Relaxed surfaces of K9Y3Si12O32F2 (P-1)

Miller indices refer to the conventional cell with roughly a = 6.8 Å, b = 11.3 Å, c = 11.4 Å, alpha = 87.8°, beta = 89.8°, gamma = 80.5°. A slab's termination, or an adsorbate's site, needn't be the most stable one. Unless it was free, the lattice is the bulk crystal's, which may come from another functional.

A (012) slab with H added as an adsorbate (4 F, 1 H, 18 K, 64 O, 24 Si and 6 Y atoms, net moment 0.9 μB), relaxed in RPBE with the first 79 atoms held:
117
Lattice="7.0082 0 0 -3.228 25.6103 0 0 0 25.9611" pbc="T T F"
O 1.552 8.761 6.757
O 0.746 11.294 6.806
O 2.206 6.11 6.868
K 1.99 17.667 6.888
Si 2.683 7.62 6.964
O 0.835 3.785 7.149
K 4.728 3.961 7.086
O 4.151 8.095 7.177
K 4.613 11.195 7.352
Si 1.041 12.793 7.358
O -0.281 13.679 7.488
O 4.381 17.27 7.545
O 2.512 13.23 7.623
Si 0.96 5.235 7.791
Si 0.988 9.932 7.811
O -0.324 6.214 7.888
K 0.442 21.947 7.91
O 2.703 23.088 8.042
O 3.265 1.761 8.138
Y 1.026 1.749 8.39
O -0.394 9.566 8.486
F 1.499 19.492 8.494
O 5.863 2.255 8.716
O -2.739 25.293 8.669
O 2.223 10.387 8.809
Si 4.545 16.661 8.997
Si 2.963 24.344 8.99
Si 4.539 1.378 9.087
Y 5.494 7.619 9.135
Si -0.748 14.108 9.148
O 1.593 25.353 9.109
O -1.029 15.705 9.156
K 3.777 20.928 9.183
O 1.64 5.162 9.318
O 5 13.139 9.466
O 3.291 15.721 9.547
O 4.184 5.954 9.755
Y 2.825 13.646 9.973
F -0.997 22.108 9.957
O 0.567 13.752 10.072
O -2.09 17.873 10.137
O 4.201 9.257 10.346
Si 2.812 5.474 10.425
Si 2.809 10.078 10.401
O 1.459 2.104 10.485
K 1.156 17.875 10.545
O 3.129 23.775 10.594
O 4.169 1.782 10.711
K -0.763 11.125 10.894
K 6.267 4.418 11.027
O -0.36 7.332 11.006
K -0.805 24.552 10.968
O 1.579 9.195 11.103
O 2.866 11.538 11.157
Si 2.78 2.498 11.31
O 3.066 4.135 11.39
O 2.224 6.588 11.52
Si 1.041 7.747 11.666
Si -2.251 18.009 11.795
O 3.573 19.169 11.942
O 2.732 21.621 12.071
Si 3.018 23.258 12.152
O 2.932 14.219 12.304
O 4.219 16.561 12.358
K -0.469 21.339 12.434
K 6.603 1.205 12.493
O -0.85 18.425 12.455
K -0.447 14.631 12.567
O 1.629 23.975 12.75
O 2.669 1.981 12.867
K 4.642 7.881 12.916
Si 2.986 20.283 13.036
O -2.669 23.653 12.976
Si 2.989 15.679 13.06
O 1.597 16.5 13.115
O 0.88 7.884 13.324
O 5.231 12.004 13.389
F -0.213 3.649 13.504
Y 2.973 12.111 13.488
O 1.639 19.773 13.739
O 2.549 9.93 13.966
O 0.799 12.553 13.952
O 4.172 20.658 14.111
O 4.209 0.412 14.338
O -0.197 10.049 14.345
Si 2.837 1.381 14.438
K 1.958 5.049 14.358
Si 1.206 9.117 14.447
Si -0.519 11.692 14.372
Y 0.302 18.039 14.352
Si 1.269 24.373 14.379
O 3.536 15.408 14.641
O -0.058 23.516 14.748
O 1.535 0.476 14.825
F 4.294 6.369 15.03
O -0.842 16.153 14.965
Y -2.236 23.933 15.096
O 2.551 24.029 15.316
O 3.077 2.68 15.379
O -0.856 19.585 15.53
K 5.335 3.976 15.552
Si -2.169 20.508 15.646
O 3.336 12.51 15.698
Si 4.797 15.723 15.665
O 1.411 8.444 15.9
O -0.952 12.088 15.96
K 1.149 14.268 16.182
K 3.973 8.641 16.35
O 1.64 17.72 16.291
K 1.08 21.588 16.281
O -2.06 21.975 16.288
Si 3.136 18.109 16.471
O 3.613 19.634 16.538
Si 4.665 12.79 16.552
O 4.984 14.441 16.687
O 4.263 16.99 16.676
H 4.56 12.32 17.97

A (012) slab with H added as an adsorbate (4 F, 1 H, 18 K, 64 O, 24 Si and 6 Y atoms, net moment 1 μB), relaxed in RPBE with the first 79 atoms held:
117
Lattice="7.0082 0 0 -3.228 25.6103 0 0 0 25.9611" pbc="T T F"
O 1.552 8.761 6.757
O 0.746 11.294 6.806
O 2.206 6.11 6.868
K 1.99 17.667 6.888
Si 2.683 7.62 6.964
O 0.835 3.785 7.149
K 4.728 3.961 7.086
O 4.151 8.095 7.177
K 4.613 11.195 7.352
Si 1.041 12.793 7.358
O -0.281 13.679 7.488
O 4.381 17.27 7.545
O 2.512 13.23 7.623
Si 0.96 5.235 7.791
Si 0.988 9.932 7.811
O -0.324 6.214 7.888
K 0.442 21.947 7.91
O 2.703 23.088 8.042
O 3.265 1.761 8.138
Y 1.026 1.749 8.39
O -0.394 9.566 8.486
F 1.499 19.492 8.494
O 5.863 2.255 8.716
O -2.739 25.293 8.669
O 2.223 10.387 8.809
Si 4.545 16.661 8.997
Si 2.963 24.344 8.99
Si 4.539 1.378 9.087
Y 5.494 7.619 9.135
Si -0.748 14.108 9.148
O 1.593 25.353 9.109
O -1.029 15.705 9.156
K 3.777 20.928 9.183
O 1.64 5.162 9.318
O 5 13.139 9.466
O 3.291 15.721 9.547
O 4.184 5.954 9.755
Y 2.825 13.646 9.973
F -0.997 22.108 9.957
O 0.567 13.752 10.072
O -2.09 17.873 10.137
O 4.201 9.257 10.346
Si 2.812 5.474 10.425
Si 2.809 10.078 10.401
O 1.459 2.104 10.485
K 1.156 17.875 10.545
O 3.129 23.775 10.594
O 4.169 1.782 10.711
K -0.763 11.125 10.894
K 6.267 4.418 11.027
O -0.36 7.332 11.006
K -0.805 24.552 10.968
O 1.579 9.195 11.103
O 2.866 11.538 11.157
Si 2.78 2.498 11.31
O 3.066 4.135 11.39
O 2.224 6.588 11.52
Si 1.041 7.747 11.666
Si -2.251 18.009 11.795
O 3.573 19.169 11.942
O 2.732 21.621 12.071
Si 3.018 23.258 12.152
O 2.932 14.219 12.304
O 4.219 16.561 12.358
K -0.469 21.339 12.434
K 6.603 1.205 12.493
O -0.85 18.425 12.455
K -0.447 14.631 12.567
O 1.629 23.975 12.75
O 2.669 1.981 12.867
K 4.642 7.881 12.916
Si 2.986 20.283 13.036
O -2.669 23.653 12.976
Si 2.989 15.679 13.06
O 1.597 16.5 13.115
O 0.88 7.884 13.324
O 5.231 12.004 13.389
F -0.213 3.649 13.504
Y 2.973 12.111 13.488
O 1.644 19.766 13.75
O 2.532 9.974 13.952
O 0.802 12.556 13.962
O 4.171 20.652 14.115
O 4.214 0.416 14.346
Y 0.296 18.061 14.342
K 2.127 4.803 14.373
Si 1.213 9.14 14.386
O -0.19 10.054 14.442
Si -0.517 11.713 14.383
Si 1.279 24.382 14.375
Si 2.832 1.415 14.468
O 3.539 15.384 14.642
O 1.507 0.502 14.82
O -0.04 23.519 14.764
O -0.835 16.141 14.967
Y -2.216 23.963 15.073
F 3.591 7.082 15.25
O 2.566 24.075 15.325
O 3.178 2.65 15.424
O -0.866 19.58 15.54
Si -2.171 20.521 15.648
K 5.797 2.492 15.663
H 2.152 7.746 15.743
O 3.34 12.46 15.742
Si 4.794 15.741 15.661
O 1.401 8.405 15.868
O -0.948 12.111 15.977
K 1.157 14.399 16.171
K 4.192 9.371 16.315
O 1.636 17.707 16.292
K 1.076 21.619 16.289
O -2.054 21.985 16.288
Si 3.126 18.128 16.459
O 3.598 19.652 16.544
Si 4.665 12.817 16.586
O 4.971 14.465 16.709
O 4.262 17.013 16.652

A (012) slab with H added as an adsorbate (4 F, 1 H, 18 K, 64 O, 24 Si and 6 Y atoms, net moment 1 μB), relaxed in RPBE with the first 79 atoms held:
117
Lattice="7.0082 0 0 -3.228 25.6103 0 0 0 25.9611" pbc="T T F"
O 1.552 8.761 6.757
O 0.746 11.294 6.806
O 2.206 6.11 6.868
K 1.99 17.667 6.888
Si 2.683 7.62 6.964
O 0.835 3.785 7.149
K 4.728 3.961 7.086
O 4.151 8.095 7.177
K 4.613 11.195 7.352
Si 1.041 12.793 7.358
O -0.281 13.679 7.488
O 4.381 17.27 7.545
O 2.512 13.23 7.623
Si 0.96 5.235 7.791
Si 0.988 9.932 7.811
O -0.324 6.214 7.888
K 0.442 21.947 7.91
O 2.703 23.088 8.042
O 3.265 1.761 8.138
Y 1.026 1.749 8.39
O -0.394 9.566 8.486
F 1.499 19.492 8.494
O 5.863 2.255 8.716
O -2.739 25.293 8.669
O 2.223 10.387 8.809
Si 4.545 16.661 8.997
Si 2.963 24.344 8.99
Si 4.539 1.378 9.087
Y 5.494 7.619 9.135
Si -0.748 14.108 9.148
O 1.593 25.353 9.109
O -1.029 15.705 9.156
K 3.777 20.928 9.183
O 1.64 5.162 9.318
O 5 13.139 9.466
O 3.291 15.721 9.547
O 4.184 5.954 9.755
Y 2.825 13.646 9.973
F -0.997 22.108 9.957
O 0.567 13.752 10.072
O -2.09 17.873 10.137
O 4.201 9.257 10.346
Si 2.812 5.474 10.425
Si 2.809 10.078 10.401
O 1.459 2.104 10.485
K 1.156 17.875 10.545
O 3.129 23.775 10.594
O 4.169 1.782 10.711
K -0.763 11.125 10.894
K 6.267 4.418 11.027
O -0.36 7.332 11.006
K -0.805 24.552 10.968
O 1.579 9.195 11.103
O 2.866 11.538 11.157
Si 2.78 2.498 11.31
O 3.066 4.135 11.39
O 2.224 6.588 11.52
Si 1.041 7.747 11.666
Si -2.251 18.009 11.795
O 3.573 19.169 11.942
O 2.732 21.621 12.071
Si 3.018 23.258 12.152
O 2.932 14.219 12.304
O 4.219 16.561 12.358
K -0.469 21.339 12.434
K 6.603 1.205 12.493
O -0.85 18.425 12.455
K -0.447 14.631 12.567
O 1.629 23.975 12.75
O 2.669 1.981 12.867
K 4.642 7.881 12.916
Si 2.986 20.283 13.036
O -2.669 23.653 12.976
Si 2.989 15.679 13.06
O 1.597 16.5 13.115
O 0.88 7.884 13.324
O 5.231 12.004 13.389
F -0.213 3.649 13.504
Y 2.973 12.111 13.488
O 1.645 19.777 13.756
O 2.532 9.965 13.974
O 0.797 12.566 13.953
O 4.168 20.681 14.117
O 4.19 0.396 14.341
Y 0.301 18.02 14.335
Si 2.781 1.266 14.351
O -0.189 10.052 14.392
Si -0.511 11.689 14.37
Si 1.271 24.341 14.375
Si 1.224 9.107 14.491
O 3.531 15.409 14.647
K 1.752 5.765 14.738
O 1.486 0.441 14.823
O -0.062 23.506 14.754
O -0.849 16.16 14.971
F 4.28 6.418 15.071
Y -2.253 23.862 15.087
O 2.544 24.032 15.329
O 3.015 2.576 15.431
K 5.265 4.127 15.365
O -0.863 19.576 15.528
Si -2.176 20.492 15.649
O 3.33 12.506 15.728
Si 4.79 15.726 15.671
O 1.425 8.316 15.865
O -0.937 12.117 15.965
H 2.54 2.351 16.245
K 1.135 14.243 16.193
K 3.927 8.98 16.3
O 1.621 17.73 16.3
K 1.076 21.5 16.253
O -2.061 21.957 16.305
Si 3.12 18.106 16.47
O 3.6 19.633 16.535
Si 4.67 12.795 16.571
O 4.985 14.455 16.708
O 4.253 16.997 16.679

A (012) slab (4 F, 18 K, 64 O, 24 Si and 6 Y atoms), relaxed in RPBE with the first 79 atoms held:
116
Lattice="7.0082 0 0 -3.228 25.6103 0 0 0 25.9611" pbc="T T F"
O 1.552 8.761 6.757
O 0.746 11.294 6.806
O 2.206 6.11 6.868
K 1.99 17.667 6.888
Si 2.683 7.62 6.964
O 0.835 3.785 7.149
K 4.728 3.961 7.086
O 4.151 8.095 7.177
K 4.613 11.195 7.352
Si 1.041 12.793 7.358
O -0.281 13.679 7.488
O 4.381 17.27 7.545
O 2.512 13.23 7.623
Si 0.96 5.235 7.791
Si 0.988 9.932 7.811
O -0.324 6.214 7.888
K 0.442 21.947 7.91
O 2.703 23.088 8.042
O 3.265 1.761 8.138
Y 1.026 1.749 8.39
O -0.394 9.566 8.486
F 1.499 19.492 8.494
O 5.863 2.255 8.716
O -2.739 25.293 8.669
O 2.223 10.387 8.809
Si 4.545 16.661 8.997
Si 2.963 24.344 8.99
Si 4.539 1.378 9.087
Y 5.494 7.619 9.135
Si -0.748 14.108 9.148
O 1.593 25.353 9.109
O -1.029 15.705 9.156
K 3.777 20.928 9.183
O 1.64 5.162 9.318
O 5 13.139 9.466
O 3.291 15.721 9.547
O 4.184 5.954 9.755
Y 2.825 13.646 9.973
F -0.997 22.108 9.957
O 0.567 13.752 10.072
O -2.09 17.873 10.137
O 4.201 9.257 10.346
Si 2.812 5.474 10.425
Si 2.809 10.078 10.401
O 1.459 2.104 10.485
K 1.156 17.875 10.545
O 3.129 23.775 10.594
O 4.169 1.782 10.711
K -0.763 11.125 10.894
K 6.267 4.418 11.027
O -0.36 7.332 11.006
K -0.805 24.552 10.968
O 1.579 9.195 11.103
O 2.866 11.538 11.157
Si 2.78 2.498 11.31
O 3.066 4.135 11.39
O 2.224 6.588 11.52
Si 1.041 7.747 11.666
Si -2.251 18.009 11.795
O 3.573 19.169 11.942
O 2.732 21.621 12.071
Si 3.018 23.258 12.152
O 2.932 14.219 12.304
O 4.219 16.561 12.358
K -0.469 21.339 12.434
K 6.603 1.205 12.493
O -0.85 18.425 12.455
K -0.447 14.631 12.567
O 1.629 23.975 12.75
O 2.669 1.981 12.867
K 4.642 7.881 12.916
Si 2.986 20.283 13.036
O -2.669 23.653 12.976
Si 2.989 15.679 13.06
O 1.597 16.5 13.115
O 0.88 7.884 13.324
O 5.231 12.004 13.389
F -0.213 3.649 13.504
Y 2.973 12.111 13.488
O 1.644 19.759 13.748
O 2.505 10.036 13.916
O 0.798 12.617 13.994
O 4.166 20.619 14.13
K 2.02 4.829 14.28
O -0.183 10.052 14.31
Si -0.462 11.649 14.314
Y 0.298 18.121 14.333
O 4.201 0.4 14.353
Si 1.257 24.375 14.376
Si 2.831 1.409 14.47
Si 1.252 9.095 14.466
O 3.571 15.368 14.652
O -0.066 23.493 14.741
O 1.526 0.457 14.787
F 4.305 6.261 14.964
O -0.818 16.175 14.978
Y -2.237 24 15.071
O 2.531 23.992 15.324
O 3.089 2.664 15.42
K 5.353 3.803 15.549
O -0.896 19.537 15.566
Si 4.805 15.821 15.653
Si -2.175 20.521 15.663
O 3.285 12.521 15.838
O 1.417 8.481 15.916
O -0.927 12.085 15.973
Si 4.753 12.963 16.107
K 1.18 14.549 16.121
O 1.636 17.65 16.299
O -2.043 21.966 16.317
K 1.06 21.777 16.37
Si 3.104 18.134 16.489
K 3.809 8.086 16.572
O 3.576 19.647 16.571
O 5.037 14.463 16.665
O 4.244 17.002 16.696

A (01-1) slab (4 F, 18 K, 64 O, 24 Si and 6 Y atoms), relaxed in r2SCAN with the first 57 atoms held:
116
Lattice="6.8411 0 0 -1.8947 16.3076 0 0 0 31.6491" pbc="T T F"
Si 0.705 9.389 12.175
O -1.25 15.282 12.438
O 6.409 1.867 12.622
O 2.883 15.096 12.605
K 4.532 11.232 12.656
Si 0.878 6.495 12.75
O 2.162 2.494 12.854
K 4.23 7.743 12.944
O 2.264 5.77 12.979
O 0.989 8.09 13.137
O 0.755 10.669 13.162
Si 0.815 2.184 13.644
O 2.166 12.77 13.642
O -0.32 5.975 13.733
O 4.622 4.092 13.807
O -0.497 12.826 13.999
Si 2.584 14.33 14.048
Si 0.819 11.954 14.136
K 4.161 1.387 14.4
O 0.319 3.512 14.522
Si 5.956 4.619 14.465
F 4.831 9.598 14.612
Y -0.862 14.992 14.647
O 0.911 0.995 14.732
O 1.353 15.08 14.735
O 3.893 14.294 14.956
K 2.587 4.858 15.608
O 1.105 11.411 15.651
K -0.025 8.276 15.825
O 5.686 5.141 15.998
K 4.205 11.694 16.041
O 2.899 2.259 16.693
O 5.439 1.472 16.914
O -0.961 15.558 16.917
Y 0.812 1.56 17.003
F 1.96 6.955 17.037
O -0.369 13.04 17.127
Si 0.835 11.934 17.184
K 2.63 15.165 17.249
Si 5.973 4.599 17.513
Si 4.207 2.223 17.601
O 0.447 3.727 17.65
O 2.169 12.461 17.843
O 0.271 10.578 17.916
O 4.626 3.782 18.007
Si -0.864 14.369 18.005
O 6.036 5.884 18.487
O 5.802 8.463 18.512
K 2.562 8.81 18.705
O 4.527 10.783 18.67
O 4.629 14.059 18.795
Si -0.928 10.058 18.899
O 3.908 1.457 19.044
K 2.259 5.321 18.993
O 0.383 14.686 19.027
O 1.201 1.271 19.211
Si -0.754 7.164 19.474
K 1.057 12.844 7.991
O 3.66 13.367 8.135
K 4.851 15.576 8.284
O 0.979 10.18 8.788
O 5.846 7.37 9.115
O 3.569 9.408 9.084
F 0.229 14.944 9.233
O -0.421 4.783 9.333
Y -1.086 9.59 9.328
K 2.701 6.913 9.36
Si 4.026 12.669 9.503
O 5.36 11.765 9.597
Si 2.313 10.197 9.679
Si 0.704 3.81 9.847
O 2.181 4.208 9.978
O 0.244 2.309 10.095
O 2.716 11.761 10.054
Si 5.928 6.193 10.168
O 5.847 0.127 10.672
O 4.217 13.81 10.712
O 4.502 2.434 10.909
O 4.606 5.825 10.974
K 2.646 0.4 11.063
Si 5.875 1.703 11.11
O 1.978 9.461 11.147
O 0.39 6.364 11.187
K 0.288 13.259 11.223
O -0.712 9.322 11.439
Si 4.221 15.117 11.66
Y 3.458 4.128 11.971
Y 3.34 12.422 19.758
Si 2.57 1.428 20.032
O 0.675 7.298 20.154
O -0.431 10.211 20.443
O 4.808 7.104 20.473
K 6.381 3.349 20.568
O 2.179 10.731 20.635
Si 0.906 14.849 20.56
O 2.267 14.079 20.728
O 2.616 2.742 20.924
O 2.836 0.096 20.964
K 4.21 16.087 20.975
O 4.092 4.794 21.498
Si 0.874 10.347 21.472
O -0.314 14.196 21.512
O 1.452 4.894 21.639
O 4.618 12.302 21.689
Si -0.746 12.711 21.833
Si 4.485 6.326 21.949
Si 2.712 3.959 22.059
F 6.016 1.746 22.321
Y 1.048 6.916 22.296
O 0.387 11.742 22.326
O 3.233 7.125 22.548
O 0.995 9.167 22.502
K 4.008 9.599 22.473
O 5.828 6.374 22.818
O 2.901 3.543 23.547
K 5.403 3.442 23.975

A (011) slab (4 F, 18 K, 64 O, 24 Si and 6 Y atoms), relaxed in r2SCAN with the first 51 atoms held:
116
Lattice="6.8411 0 0 1.845 15.6579 0 0 0 31.464" pbc="T T F"
O 4.089 1.828 12.269
Y 5.303 3.723 12.344
O 6.517 5.618 12.42
Si 4.583 13.772 12.717
Si 2.755 1.161 12.785
O 2.342 9.455 12.846
O 6.52 9.813 12.796
K 6.124 0.015 13.006
O 2.214 6.324 13.011
O 4.87 15.278 13.283
K 1.456 12.281 13.416
O 6.447 2.629 13.959
O 4.057 4.64 14.003
O 4.519 12.778 13.987
O 2.19 1.872 14.152
Si 2.709 5.426 14.325
O 4.793 8.475 14.298
Si 6.102 9.383 14.349
O 1.462 4.399 14.627
Si 0.991 2.846 14.687
Y 2.707 8.774 15.002
K 6.056 6.169 15.134
O 7.333 8.684 15.088
O 5.803 10.814 15.137
F 1.755 14.21 15.081
O 3.095 10.977 15.325
Si 4.469 11.771 15.251
O 2.806 6.495 15.531
K 4.481 2.633 15.933
O 0.881 2.435 16.277
K 3.74 15.402 16.421
O 4.753 12.712 16.565
K 7.994 12.514 16.909
O 2.828 8.652 17.31
O 2.539 4.17 17.516
Si 1.165 3.376 17.59
O 6.673 4.333 17.704
K 6.419 8.978 17.708
F 3.88 0.937 17.761
Y 2.927 6.373 17.84
O 5.142 6.463 17.753
O 4.172 10.748 18.215
Si 4.643 12.301 18.154
Si 6.373 5.764 18.493
O 0.841 6.672 18.543
Si 2.925 9.721 18.516
O 3.444 13.275 18.689
O 1.578 10.507 18.838
O 1.115 2.369 18.854
O 6.029 12.518 18.882
K 4.179 2.866 19.425
K 5.088 10.593 7.923
O 7.693 10.228 8.127
O 3.14 5.205 8.435
K 2.108 7.854 8.668
K 5.85 4.872 8.917
O 0.826 0.827 9.237
O 2.409 12.246 9.228
Si 7.967 11.256 9.288
K 4.48 1.197 9.573
F 4.21 8.914 9.627
O 6.586 12.188 9.558
O 5.021 14.334 9.63
Y 2.833 14.348 9.833
O 2.204 3.058 9.855
Si 2.777 4.625 9.855
Si 1.017 2.011 10.299
Si 6.285 13.621 10.299
O 7.562 14.568 10.428
O 1.531 5.558 10.507
O 6.514 2.813 10.671
O 1.233 10.419 10.745
O 4.029 4.699 10.875
K 4.078 10.882 11.185
O 7.608 7.84 11.396
O 1.554 1.182 11.689
K 4.493 7.377 11.68
Si 1.017 6.27 11.869
Si 7.879 9.367 11.941
O 5.87 13.218 11.885
O 3.207 13.685 11.928
O 2.559 15.506 19.595
K 6.421 15.102 19.685
O 3.416 8.861 19.87
O 3.281 5.613 20.036
Si 1.083 1.363 20.088
O 5.938 5.324 20.067
Si 2.889 13.967 20.067
O 5.99 9.496 20.385
Y 7.129 11.402 20.442
O 1.609 13.238 20.637
O 2.443 1.418 20.922
Si 4.593 5.828 20.873
Si 4.665 8.838 20.917
O 6.66 1.881 21.013
K 1.156 7.74 21.166
O 4.065 14.075 21.222
O 4.886 7.32 21.44
K 1.309 4.36 21.696
O 5.923 12.351 22.044
O 4.586 4.837 22.227
O 1.522 10.446 22.16
O 4.138 9.684 22.262
O 4.899 0.547 22.421
Si 6.253 1.369 22.531
Si 2.997 10.745 22.455
Si 4.685 13.201 22.512
Y 2.76 0.652 22.941
F 1.869 6.271 22.91
O 3.428 12.171 22.99
Si 4.513 3.541 23.09
O 0.604 0.632 23.264
O 5.927 2.847 23.296
K 7.829 13.807 23.348
O 3.219 2.837 23.549
O 4.916 14.273 23.662

A (1-10) slab (4 F, 18 K, 64 O, 24 Si and 6 Y atoms), relaxed in r2SCAN with the first 46 atoms held:
116
Lattice="11.392 0 0 -0.4747 14.1926 0 0 0 27.9896" pbc="T T F"
Si 9.882 2.444 11.777
O 1.592 6.192 11.843
O 1.696 8.891 11.911
O 7.15 11.121 12.194
O 8.627 6.491 12.306
O 8.948 9.173 12.29
O 5.583 6.104 12.352
O 6.397 8.613 12.598
Si 3.13 9.323 12.585
Si 7.523 9.747 12.88
O 2.291 2.038 12.995
O 3.897 7.952 13.042
K 5.414 1.283 13.181
K 1.901 12.948 13.22
O 7.201 3.465 13.255
Si 5.466 7.432 13.262
O 9.632 2.343 13.406
K 10.907 5.172 13.351
K 8.294 13.324 13.494
O 3.322 4.443 13.583
O 4.685 12.761 13.604
F 10.801 12.625 13.737
O 2.649 10.131 13.93
Si 8.221 2.698 14.215
Si 2.726 3.098 14.197
K 10.932 9.994 14.206
O 7.823 9.858 14.483
F 11.063 7.364 14.675
O 7.625 1.353 14.829
O 5.787 7.227 14.808
K 2.178 6.665 14.919
O 1.315 3.453 15.007
K 0.04 0.624 15.062
O 3.747 2.331 15.158
K 5.533 4.513 15.231
K 8.571 7.041 15.193
Si 5.006 12.556 15.151
O 8.656 3.758 15.417
O 6.575 12.037 15.37
Si 2.949 10.241 15.533
Si 7.343 10.666 15.828
O 4.076 11.376 15.815
O 1.524 10.815 16.123
O 1.846 13.497 16.107
O 4.89 13.885 16.061
O 3.322 8.867 16.219
K 2.664 2.372 7.751
K 5.37 5.426 7.797
K 8.685 2.652 7.949
O 6.934 7.663 7.949
F -0.041 2.8 8.03
O 5.276 2.957 8.156
O 3.343 8.998 8.358
O 2.47 14.144 8.479
O 8.551 0.153 8.859
K 11.378 0.268 8.916
K 2.051 11.47 8.89
Si 7.826 6.992 9.009
Si 2.857 7.775 9.151
F -0.309 11.982 9.228
O 7.841 5.462 9.312
O 3.759 6.584 9.633
O 1.324 7.656 9.624
Si 5.487 2.584 9.678
K 0.065 4.629 9.735
K 5.639 9.209 9.69
Si 3.388 0.202 9.97
O 8.595 7.956 10.032
O 7.03 2.065 10.052
Si 7.896 0.64 10.211
O 4.481 1.419 10.241
K 8.88 11.936 10.15
O 2.321 3.495 10.723
O 5.355 3.918 10.655
O 2.019 0.781 10.772
O 3.42 13.093 10.786
O 6.578 13.745 11.061
O 9.19 1.107 11.179
O 9.362 3.823 11.183
Si 1.025 7.553 11.273
O 10.819 7.634 11.353
Si 1.724 2.211 11.469
O 0.099 2.361 11.546
Y 7.331 4.725 11.516
Y 3.621 5.122 11.513
Si 9.229 7.745 11.568
O 4.007 10.207 11.588
Y 5.178 12.182 11.659
O 8.922 13.65 15.82
O 8.772 11.07 16.473
Si 0.995 3.282 16.636
O 6.487 9.655 16.701
O 10.818 3.537 16.84
Y 5.259 7.935 16.81
Y 7.692 0.319 16.85
Y 3.571 0.808 16.899
Si 9.341 12.553 16.928
Si 9.189 3.442 16.958
O 3.869 6.074 17.032
Si 1.242 12.257 16.991
O 10.958 12.386 17.023
O 1.653 1.973 17.209
O 6.237 3.795 17.286
O 1.695 4.625 17.362
O 8.702 2.057 17.527
Si 3.205 4.879 17.73
O 8.65 4.703 17.874
O 6.617 6.427 17.868
Si 7.066 4.944 18.206
O 8.55 13.108 18.214
O 5.234 1.613 18.435
O 1.76 12.421 18.468
Si 5.487 3.158 18.604
O 3.931 3.859 18.68
O 6.448 4.13 19.567
K -0.396 13.231 19.613
